Relaxed crystal structures

MgNiSnO4 (P4122), relaxed in r2SCAN:
{"group": "P4_122", "cell": {"a": 6.091, "c": 8.621}, "sites": [["Ni", "4a", 0, 0.2364, 0], ["Sn", "4b", 0.5, 0.2338, 0], ["Mg", "4c", 0.2496, 0.2496, 0.375], ["O", "8d", 0.9869, 0.2514, 0.2417], ["O", "8d", 0.521, 0.2554, 0.2411]]}
